Relaxed structures: amorphous Ag24Ge24S52

A learned potential made each cell by melting and quenching, and DFT then relaxed it at 0 K.

A cell of the glass, with its volume free (Ag24Ge24S52), relaxed in r2SCAN+rVV10:
100
Lattice="13.0178 0 0 0 13.0178 0 0 0 13.0178" pbc="T T T"
Ge 11.191 9.029 0.333
S 5.442 12.595 0.338
S 9.179 1.803 0.353
S 0.309 9.942 0.363
Ge 10.572 3.685 0.478
S 4.752 6.016 0.473
Ge 1.602 7.757 0.467
Ag 7.805 10.396 0.473
Ag 7.175 5.553 0.66
Ge 5.072 8.163 0.884
Ag 12.847 5.909 1.199
S 12.462 3.323 1.502
S 9.306 5.103 1.695
S 2.282 0.701 1.802
S 3.182 8.947 1.782
Ag 3.15 11.41 1.769
S 11.539 12.717 1.865
S 6.945 8.505 1.99
Ge 9.577 0.739 2.303
Ge 6.021 12.815 2.431
S 10.556 9.097 2.491
S 8.139 12.067 2.482
Ag 7.563 3.435 2.608
S 2.873 4.127 2.761
Ag 5.254 5.316 2.832
Ge 3.364 2.021 3.236
S 5.672 1.875 3.289
Ge 11.481 10.987 3.312
Ag 10.642 6.432 3.468
S 0.226 6.392 3.661
S 4.98 11.42 3.769
S 0.605 10.703 3.872
S 9.364 2.019 4.014
Ag 12.011 2.574 4.083
Ge 6.795 9.872 4.147
Ge 1.013 4.248 4.323
Ge 2.376 7.164 4.627
S 6.316 5.038 5.02
Ag 8.703 4.533 5.052
S 8.865 7.667 5.136
S 10.296 11.612 5.05
S 2.445 1.62 5.257
S 5.268 8.473 5.287
Ge 11.83 0.32 5.589
S 11.008 4.455 5.8
Ge 6.849 7.046 5.836
S 11.788 8.388 6.028
Ge 0.259 10.03 6.013
S 2.09 5.305 6.146
S 2.059 8.836 6.457
Ag 7.745 0.478 6.847
Ag 4.575 4.505 6.823
S 3.538 11.964 6.786
Ge 3.881 1.203 6.947
Ag 12.75 6.103 6.945
S 5.843 2.115 7.077
Ge 9.768 8.823 7.072
S 10.197 1.033 7.19
S 7.164 11.021 7.167
S 12.827 11.864 7.254
Ge 10.568 3.251 7.575
Ge 5.094 11.015 8.031
S 6.828 6.986 8.068
S 8.566 3.698 8.531
S 10.44 6.894 8.482
Ag 1.928 7.075 8.479
S 2.508 1.747 8.667
S 12.503 3.038 8.661
S 4.362 8.982 8.691
Ag 1.82 12.188 8.782
Ge 8.545 5.897 9.018
S 3.833 5.333 9.097
Ag 11.351 0.492 9.401
Ge 7.705 11.082 9.54
Ag 6.423 1.596 9.579
S 12.746 9.559 9.619
Ag 10.182 9.421 9.743
S 5.537 12.018 9.938
S 8.651 0.092 9.995
Ge 3.235 3.428 10.04
Ge 12.742 4.66 10.322
Ag 12.756 7.175 10.408
Ag 7.599 8.752 10.667
Ge 3.697 9.377 10.774
Ag 5.6 5.525 10.934
S 7.957 6.309 11.111
S 2.624 11.335 11.088
S 4.968 2.815 11.278
S 10.808 3.763 11.295
S 2.467 7.621 11.303
Ge 0.422 10.84 11.255
S 12.853 12.99 11.293
S 1.508 3.666 11.48
Ag 7.408 0.097 12.1
S 5.518 9.421 12.082
Ag 10.438 12.905 12.108
S 9.897 10.348 12.156
S 11.277 7.016 12.557
Ag 3.723 1.569 12.974
Ag 0.782 1.7 12.966

A cell of the glass, with its volume free (Ag24Ge24S52), relaxed in r2SCAN+rVV10:
100
Lattice="13.0557 0 0 0 13.0557 0 0 0 13.0557" pbc="T T T"
Ag 7.012 5.762 -0.001
S 6.871 10.697 0.048
S 4.372 0.306 0.108
S 3.032 9.742 0.114
Ge 12.489 11.008 0.2
Ge 9.565 5.407 0.31
S 10.423 11.793 0.337
S 0.79 12.812 0.468
Ge 7.587 3.021 0.793
Ag 10.728 1.124 0.871
S 5.736 7.711 1.213
S 9.522 8.312 1.183
S 7.64 0.658 1.488
Ag 2.468 2.467 1.61
S 13.025 9.621 1.865
S 2.109 5.778 1.958
Ag 2.147 8.205 2.019
Ag 0.193 4.137 2.167
S 11.019 5.487 2.182
Ge 7.671 8.221 2.311
S 4.735 3.029 2.644
Ag 9.524 11.939 2.624
Ge 0.016 0.102 2.7
S 12.028 2.06 2.796
S 4.242 11.14 2.934
S 8.319 3.109 3.054
Ag 11.282 8.027 3.057
S 2.129 0.626 3.392
Ag 6.086 1.115 3.521
S 7.763 10.117 3.525
Ge 9.324 4.977 3.573
Ge 12.185 10.907 3.728
S 7.846 6.673 3.962
Ge 2.973 9.525 4.068
Ge 5.798 10.736 4.398
Ge 4.183 3.969 4.493
S 4.242 6.246 4.71
Ag 1.793 6.904 4.835
S 9.985 12.873 4.873
Ag 10.781 2.204 5.072
S 1.227 10.845 5.14
S 2.027 3.79 5.21
S 12.454 7.558 5.203
Ge 1.776 1.593 5.376
S 6.345 12.63 5.477
S 10.118 4.573 5.591
S 4.694 9.342 5.767
S 5.679 3.569 6.165
S 3.478 0.561 6.334
Ag 8.261 2.93 6.292
Ge 8.453 12.318 6.293
S 12.9 1.15 6.413
Ge 0.22 9.225 6.421
Ag 8.937 6.614 6.574
Ge 5.034 5.666 6.771
S 8.329 10.114 6.923
S 11.886 10.758 7.404
S 6.658 6.919 7.604
Ag 0.988 5.888 7.72
Ag 3.517 10.222 7.745
S 1.658 8.321 7.778
S 8.364 0.846 7.884
S 3.451 5.35 8.24
S 10.618 7.561 8.334
Ge 10.1 9.772 8.348
Ge 12.971 2.29 8.385
S 12.271 4.363 8.381
Ge 3.185 0.777 8.527
S 9.038 4.553 9.097
S 1.963 2.468 9.237
Ge 6.684 12.862 9.246
S 2.467 11.861 9.253
Ag 6.941 10.271 9.358
S 5.069 1.488 9.455
Ge 6.882 5.463 9.494
S 11.66 0.989 9.639
Ag 12.937 11.843 9.676
Ag 4.854 3.961 9.904
Ge 9.734 6.424 10.121
Ag 3.91 6.881 10.124
S 9.423 10.806 10.115
Ag 9.783 2.515 10.416
S 5.138 8.958 10.495
S 7.784 7.215 10.8
Ag 12.673 4.379 10.88
Ge 2.055 9.087 11.006
S 7.724 0.639 11.148
S 1.495 6.704 11.304
S 12.796 9.948 11.352
Ag 3.117 12.036 11.575
Ag 12.864 1.249 11.772
S 11.133 6.262 11.835
Ag 9.318 9.561 12.173
S 4.522 4.992 12.299
Ag 4.47 2.579 12.45
S 1.199 3.405 12.674
Ge 5.174 9.324 12.669
Ge 6.491 12.895 12.827
S 9.773 3.12 12.853
Ge 2.355 5.336 12.854

A cell of the glass, with its volume free (Ag24Ge24S52), relaxed in r2SCAN+rVV10:
100
Lattice="12.9733 0 0 0 12.9733 0 0 0 12.9733" pbc="T T T"
Ge 12.437 4.601 0.009
Ge 8.152 9.794 0.278
S 5.451 6.694 0.514
Ge 7.519 6.058 0.742
Ag 12.618 10.743 0.719
Ge 1.161 7.74 0.832
Ag 9.183 2.605 0.894
S 12.001 8.333 1.035
S 10.805 0.824 1.413
Ge 3.02 0.391 1.64
S 5.549 2.994 1.64
S 4.852 11.923 1.949
Ag 7.679 0.296 2.038
Ag 10.938 4.847 1.99
S 8.725 10.795 2.24
Ag 3.963 9.62 2.295
S 1.085 12.166 2.345
S 1.958 4.123 2.35
Ag 4.296 6.366 2.646
S 8.628 5.765 2.678
S 2.202 7.861 2.783
Ge 3.924 3.358 3.02
Ag 10.665 7.68 3.093
Ag 11.346 2.211 3.307
S 6.288 8.449 3.369
Ag 8.688 3.507 3.697
S 3.26 1.336 3.893
S 12.239 5.786 4.034
Ge 7.839 9.793 4.073
S 7.428 1.375 4.237
Ge 0.87 1.83 4.176
Ge 1.826 5.598 4.242
S 12.742 9.697 4.334
Ag 6.639 6.052 4.351
Ge 1.233 11.404 4.424
S 10.309 12.344 4.52
S 4.487 4.693 4.699
S 3.286 10.683 4.923
Ag 4.472 8.192 5.115
S 9.556 8.747 5.142
S 10.487 2.933 5.499
Ge 11.034 10.495 5.531
S 7.01 11.174 5.65
Ge 8.439 12.912 5.606
Ag 4.8 12.492 5.744
S 0.6 0.057 5.825
Ge 12.008 4.45 5.788
Ag 6.576 3.253 5.852
S 1.138 3.553 5.942
S 7.904 5.336 6.47
S 2.299 7.479 6.545
S 4.891 1.673 6.986
Ag 2.627 0.467 7.249
Ag 2.867 10.54 7.306
Ag 0.502 8.813 7.414
S 11.777 5.844 7.594
S 5.603 8.218 7.558
S 11.728 10.546 7.6
S 8.862 0.552 7.693
Ge 6.485 6.137 7.902
S 4.558 5.03 8.141
Ge 3.689 7.093 8.166
Ge 1.498 2.537 8.301
Ag 9.553 5.939 8.646
S 12.194 2.366 8.695
S 8.499 9.853 8.799
Ge 5.408 1.395 9.131
Ge 7.987 11.952 9.08
Ge 12.459 4.47 9.309
S 5.766 12.118 9.277
S 1.681 4.578 9.418
Ag 12.756 11.959 9.359
S 7.15 2.719 9.569
S 2.389 11.035 9.586
S 7.44 6.293 9.912
S 12.843 8.32 9.962
Ag 6.585 8.916 10.143
Ag 10.732 9.77 10.051
S 3.482 7.616 10.319
S 3.64 1.871 10.389
Ge 1.812 9.136 10.583
S 10.156 1.477 11.02
Ge 6.245 4.339 10.961
S 11.15 5.014 11.022
Ge 8.731 12.745 11.296
Ag 11.224 7.464 11.734
Ag 2.738 12.809 11.709
S 0.135 12.375 11.788
Ag 3.914 5.313 11.928
S 9.832 10.978 12.237
S 0.5 2.668 12.398
S 6.094 9.864 12.43
Ge 11.879 1.129 12.45
S 8.102 4.315 12.468
S 1.361 5.927 12.503
S 7.033 0.478 12.609
Ag 4.493 2.445 12.556
Ge 5.114 11.981 12.586
S 8.825 7.725 12.764
S 2.236 9.461 12.772

A cell of the glass, with its volume free (Ag24Ge24S52), relaxed in r2SCAN+rVV10:
100
Lattice="12.9623 0 0 0 12.9623 0 0 0 12.9623" pbc="T T T"
Ge 11.73 12.52 0.052
S 7.422 2.591 0.165
S 1.028 6.376 0.213
Ag 2.937 0.508 0.304
S 2.038 2.799 0.363
S 12.835 10.373 0.865
Ge 9.359 3.148 1.075
S 9.497 5.309 1.338
S 6.158 12.161 1.328
S 9.399 12.501 1.289
Ag 11.848 5.972 1.399
Ag 10.825 8.938 1.46
S 4.28 5.814 1.557
Ge 2.234 7.064 1.974
Ag 3.076 9.425 2.03
S 12.573 0.505 2.113
Ge 6.665 6.984 2.13
Ge 7.914 11.092 2.223
S 3.01 11.902 2.191
Ag 0.524 3.002 2.304
S 8.496 8.975 2.259
Ge 0.864 11.701 2.414
S 4.857 2.372 2.661
S 5.403 8.982 2.868
S 9.359 2.312 3.163
Ge 4.637 4.468 3.344
S 12.416 7.731 3.268
Ag 7.004 1.383 3.467
Ag 0.889 5.652 3.718
Ge 10.972 10.967 4.117
Ge 3.009 1.792 4.337
S 6.314 5.443 4.32
S 8.062 11.976 4.348
S 12.302 3.74 4.378
S 0.622 10.791 4.531
Ge 10.097 3.922 4.629
S 2.83 4.298 4.722
S 9.413 6.096 4.896
Ge 11.14 7.519 5.047
Ge 4.759 8.958 4.989
S 11.175 0.054 5.355
S 2.994 7.829 5.489
S 4.648 11.122 5.598
Ag 6.835 3.333 5.664
S 10.288 9.44 5.825
S 5.03 1.545 5.871
S 6.873 8.597 5.98
Ge 6.854 10.979 5.964
Ge 0.246 12.515 6.047
S 9.207 2.922 6.401
S 1.564 1.185 6.633
S 12.696 6.938 6.587
Ag 12.791 2.968 6.747
Ag 3.669 5.693 6.768
Ag 1.7 9.101 7.159
Ag 9.634 0.333 7.331
S 0.226 11.102 7.785
S 7.649 11.878 7.775
S 5.88 5.656 7.971
Ge 4.782 1.486 8.085
Ag 8.021 4.44 8.086
S 11.317 6.753 8.112
Ge 6.433 7.714 8.172
Ag 9.681 10.248 8.281
Ge 11.769 4.458 8.491
S 4.738 9.053 8.789
Ge 2.019 5.873 8.946
S 11.393 1.259 8.95
S 3.419 3.002 9.007
S 8.471 7.961 9.04
S 6.647 2.179 9.109
S 4.192 12.62 9.441
S 1.425 8.23 9.592
Ge 12.367 12.294 9.559
Ag 6.192 11.003 9.701
S 9.859 4.153 9.839
Ag 11.663 8.462 9.895
S 0.335 4.819 10.187
S 10.939 10.894 10.39
Ge 3.52 8.094 10.473
Ge 9.708 1.835 10.611
Ag 1.439 2.519 10.651
Ge 5.05 2.867 10.696
S 3.626 5.928 10.67
S 0.84 0.089 11.074
S 4.611 0.573 11.273
Ge 8.243 8.327 11.325
S 7.817 10.491 11.495
Ag 2.173 11.162 11.619
Ag 10.036 5.467 11.845
Ag 6.887 4.721 11.997
S 10.335 7.951 12.01
S 6.573 7.118 12.087
Ag 0.579 8.611 12.095
S 3.479 9.291 12.328
Ge 7.711 0.062 12.591
Ag 12.821 3.976 12.609
Ag 5.582 10.383 12.553
S 10.994 2.295 12.702
Ag 4.005 4.136 12.675

A cell of the glass, with its volume free (Ag24Ge24S52), relaxed in r2SCAN+rVV10:
100
Lattice="13.0222 0 0 0 13.0222 0 0 0 13.0222" pbc="T T T"
Ag 6.875 9.542 0.049
Ge 9.703 1.756 0.12
Ag 2.962 2.007 0.087
S 3.003 8.146 0.142
S 8.733 6.128 0.268
Ge 10.454 7.499 0.384
Ag 6.827 12.361 0.503
S 3.114 11.509 0.609
S 10.668 3.653 0.673
S 3.108 4.675 0.773
Ge 1.739 9.783 0.941
Ag 10.917 11.104 0.892
S 12.424 6.701 0.977
S 6.439 4.253 1.347
S 8.814 0.746 1.882
Ag 4.243 6.665 1.94
S 1.056 2.068 1.956
S 6.49 8.143 2.015
S 10.132 8.932 2.039
Ge 7.756 5.969 2.45
Ge 2.389 3.709 2.617
S 12.054 12.483 2.832
S 0.909 9.631 2.929
S 6.225 11.65 2.981
Ag 12.071 3.615 3.219
Ge 10.643 1.375 3.313
Ge 11.855 7.662 3.25
Ag 1.841 0.156 3.388
S 4.146 2.498 3.417
Ag 1.814 7.374 3.512
S 10.407 5.618 3.759
Ge 6.143 9.477 3.767
Ge 3.946 11.796 3.79
S 1.322 5.036 4.027
Ag 7.213 0.669 4.242
S 3.952 9.48 4.166
S 4.935 6.112 4.343
S 7.367 3.274 4.491
Ge 5.192 4.002 4.663
Ge 11.518 11.818 4.891
S 9.684 0.067 5.221
S 11.172 9.707 5.297
S 7.059 8.869 5.721
S 1.714 1.241 5.78
Ge 10.489 5.122 5.922
Ag 0.276 8.676 5.898
S 4.934 12.492 5.905
S 11.979 3.519 6.158
Ag 4.545 7.828 6.283
Ge 0.322 12.638 6.358
Ge 8.319 4.045 6.462
S 4.373 3.292 6.638
Ag 1.041 4.908 6.685
S 1.833 11.06 6.717
S 2.041 7.238 6.827
Ag 9.122 9.881 6.763
Ag 6.316 1.279 6.883
Ag 6.306 10.692 7.205
Ag 10.617 1.745 7.285
S 10.953 6.793 7.339
Ge 3.141 12.983 7.269
S 7.042 5.634 7.493
Ag 8.591 12.678 7.636
S 8.293 2.397 7.935
Ge 5.344 4.459 8.285
S 12.417 0.335 8.365
Ag 8.928 7.507 8.466
S 1.903 3.413 8.578
Ge 1.766 8.172 8.804
Ag 12.102 5.375 9.042
S 13.003 9.569 9.002
S 9.892 10.861 9.003
S 3.741 9.194 9.094
S 6.538 12.072 9.282
Ge 0.46 2.034 9.504
S 4.148 5.784 9.529
S 5.308 2.546 9.622
S 7.11 8.611 9.702
Ag 3.871 0.13 9.788
S 11.676 3.183 10.155
Ge 8 10.643 10.188
Ag 0.845 11.642 10.447
S 0.953 6.795 10.513
S 3.323 10.608 10.523
Ag 10.951 12.535 10.499
Ge 3.215 3.814 10.557
S 1.612 0.933 11.046
Ge 12.61 8.549 10.977
S 8.509 1.79 11.242
S 10.503 7.978 11.186
Ag 7.479 7.155 11.534
Ge 6.413 2.452 11.668
S 8.635 11.062 12.296
S 6.093 4.551 12.351
Ge 12.552 2.984 12.469
Ge 4.424 9.932 12.5
S 12.99 10.183 12.488
S 11.589 0.651 12.559
S 5.159 0.92 12.595
Ag 0.991 5.262 12.711

A cell of the glass, with its volume free (Ag24Ge24S52), relaxed in r2SCAN+rVV10:
100
Lattice="13.0715 0 0 0 13.0715 0 0 0 13.0715" pbc="T T T"
Ge 5.377 0.969 0.249
Ag 8.983 12.398 0.409
S 2.354 1.698 0.462
S 0.216 4.48 0.587
S 3.717 11.075 0.635
Ge 2.343 3.899 0.679
S 9.928 3.88 0.828
S 12.238 1.211 0.932
Ge 5.947 10.34 1.032
Ge 7.712 4.086 1.1
Ag 0.454 6.897 1.176
Ge 9.976 1.516 1.271
S 7.128 6.226 1.274
Ag 10.497 8.131 1.512
S 0.462 10.659 1.455
S 2.729 7.697 1.957
Ge 2.436 9.854 2.026
S 3.964 4.511 2.112
Ag 3.213 13.046 2.15
Ag 10.996 5.388 2.382
Ag 7.792 9.49 2.631
S 9.691 11.265 2.563
Ge 6.096 1.445 2.817
Ag 0.005 12.727 2.808
S 7.127 3.594 3.214
Ag 11.818 10.061 3.246
S 12.06 7.381 3.252
S 10.146 1.639 3.598
S 5.428 7.309 3.881
S 4.033 1.371 4.043
S 3.19 10.646 4.024
Ge 9.075 12.793 3.995
Ge 3.527 3.588 4.122
Ag 1.632 6.675 4.101
S 6.871 12.932 4.253
Ag 9.21 4.144 4.467
S 8.888 8.026 4.455
S 1.637 4.257 4.923
Ag 12.604 2.888 4.971
Ge 4.238 8.843 4.967
S 0.084 0.487 5.136
S 5.239 4.246 5.483
Ge 6.973 7.861 5.45
S 11.214 4.91 5.649
S 12.233 10.147 5.739
Ag 12.354 7.21 5.792
S 5.958 9.781 6.036
Ag 1.563 10.083 6.117
S 9.478 12.168 6.113
S 2.755 7.828 6.213
Ge 11.732 12.224 6.255
Ag 10.038 8.983 6.424
Ag 1.823 13.04 6.869
S 7.28 6.402 7.207
Ge 7.369 0.844 7.357
S 9.959 2.374 7.413
Ge 4.456 3.904 7.512
Ge 11.339 4.117 7.734
S 2.958 2.183 7.751
S 5.468 12.534 7.781
S 0.021 7.651 8.146
S 2.432 11.117 8.309
S 12.109 12.588 8.434
S 0.191 3.481 8.503
Ag 1.429 5.609 8.489
Ag 4.226 8.24 8.553
S 6.146 2.865 8.733
S 3.892 5.657 8.691
Ge 4.622 1.164 8.836
S 9.763 8.788 8.931
Ge 10.449 0.9 9.004
Ge 7.728 7.707 8.966
S 6.497 9.468 9.219
S 10.258 5.307 9.269
S 8.436 0.023 9.443
Ge 11.369 7.235 9.482
Ge 0.749 9.948 9.576
Ge 3.986 10.621 10.098
S 2.537 8.755 10.516
S 7.633 6.207 10.735
Ag 5.374 5.232 10.801
Ag 8.164 10.722 10.787
S 4.05 0.614 10.875
S 11.076 1.876 10.941
Ag 0.06 3.836 11.084
Ge 1.944 1.7 11.197
S 0.984 12.626 11.306
Ag 1.307 6.46 11.361
S 12.031 7.272 11.595
Ag 8.529 1.495 11.657
S 3.153 4.808 11.855
S 10.787 11.428 11.882
Ge 12.074 0.092 12.057
S 5.533 8.717 12.409
S 6.687 2.925 12.54
Ge 7.42 7.535 12.552
Ag 12.375 9.508 12.581
S 6.688 12.052 12.656
Ag 3.953 6.894 12.903
S 8.991 8.991 12.887
